Relaxed structures from a DFT study of a free-standing (101) film of 8 cation layers cut from polar orthorhombic (Pca21) Hf0.5Zr0.5O2; polar axis c, Hf and Zr in alternate planes, with 1 × (F⁻ added on the positive face and O replaced by F on the negative face) per 37 Å² cell

They can include metastable forms, forms that only their symmetry keeps from distorting, and reference structures, such as a clean host or a free molecule. Many lattices were held, and may come from another functional. Learned potentials proposed many of the starting structures, and made any amorphous part.

A film (2 F, 8 Hf, 31 O and 8 Zr atoms), relaxed in r2SCAN+rVV10:
49
Lattice="5.0387 0 0 0 7.3042 0 0 0 29.5" pbc="T T F"
O 1.819 5.987 7.024
F 4.499 1.025 7.428
O 2.064 2.296 7.787
Zr 1.231 4.324 7.95
Hf 1.278 0.377 8.03
O 4.348 3.954 8.185
O 0.497 6.125 9.152
Zr 3.634 2.31 9.361
O 2.767 0.183 9.499
O 2.235 4.059 9.685
O 0.401 1.437 9.772
Hf 3.779 5.596 9.95
O 4.597 3.963 10.789
Zr 1.348 0.326 11.31
O 2.759 2.043 11.337
O 2.309 5.634 11.561
O 4.586 6.684 11.573
Hf 1.359 3.688 11.662
O 0.43 1.984 12.44
O 2.289 0.188 13.249
Zr 3.687 5.716 13.23
O 0.412 4.689 13.322
Hf 3.691 1.791 13.389
O 2.731 3.678 13.363
O 4.64 0.098 14.23
Zr 1.333 3.797 15.024
O 4.648 2.717 15.089
O 2.707 5.607 15.093
O 2.303 1.793 15.186
Hf 1.333 7.231 15.247
O 0.342 5.487 15.969
Zr 3.681 1.932 16.806
O 2.334 3.727 16.866
O 0.388 0.802 16.967
Hf 3.693 5.32 17.032
O 2.769 7.23 17.053
O 4.682 3.555 17.718
Zr 1.403 0.076 18.68
O 2.637 1.938 18.713
O 2.233 5.339 18.79
O 4.744 6.086 18.81
Hf 1.216 3.454 18.983
O 0.325 1.548 19.639
Zr 3.534 5.408 20.329
O 2.802 0.037 20.508
O 4.905 3.915 20.485
Hf 3.698 2.034 20.641
O 2.448 3.66 20.721
F 4.091 1.654 22.476

A film (2 F, 8 Hf, 31 O and 8 Zr atoms), relaxed in r2SCAN+rVV10:
49
Lattice="5.0387 0 0 0 7.3042 0 0 0 30.1" pbc="T T F"
F 0.515 0.385 6.994
O 2.629 5.762 8.397
O 2.301 2.135 8.513
Zr 1.399 4.067 8.576
Hf 1.472 0.189 8.664
O 4.581 3.514 8.754
O 0.359 5.935 9.387
O 0.397 1.185 10.223
Zr 3.707 2.252 10.156
O 2.801 0.197 10.334
O 2.228 3.948 10.356
Hf 3.701 5.581 10.367
O 4.605 3.954 11.33
Zr 1.352 0.312 11.984
O 2.721 2.074 12.071
O 4.646 6.588 12.095
O 2.296 5.627 12.16
Hf 1.328 3.721 12.312
O 0.36 1.978 12.98
Zr 3.694 5.732 13.785
O 2.309 0.189 13.889
Hf 3.679 1.812 14.041
O 2.723 3.708 14.017
O 0.391 4.676 13.962
O 4.683 0.096 14.795
O 4.676 2.714 15.72
Zr 1.349 3.827 15.67
O 2.734 5.633 15.714
O 2.316 1.805 15.825
Hf 1.346 7.239 15.874
O 0.365 5.509 16.609
Zr 3.698 1.95 17.443
O 2.357 3.746 17.499
O 0.395 0.808 17.594
Hf 3.705 5.344 17.655
O 2.782 7.25 17.689
O 4.704 3.575 18.341
Zr 1.413 0.092 19.311
O 2.646 1.959 19.346
O 2.247 5.356 19.42
O 4.759 6.101 19.444
Hf 1.227 3.475 19.619
O 0.332 1.566 20.265
Zr 3.546 5.426 20.959
O 2.811 0.054 21.139
O 4.914 3.93 21.117
Hf 3.708 2.051 21.274
O 2.459 3.679 21.356
F 4.107 1.667 23.106
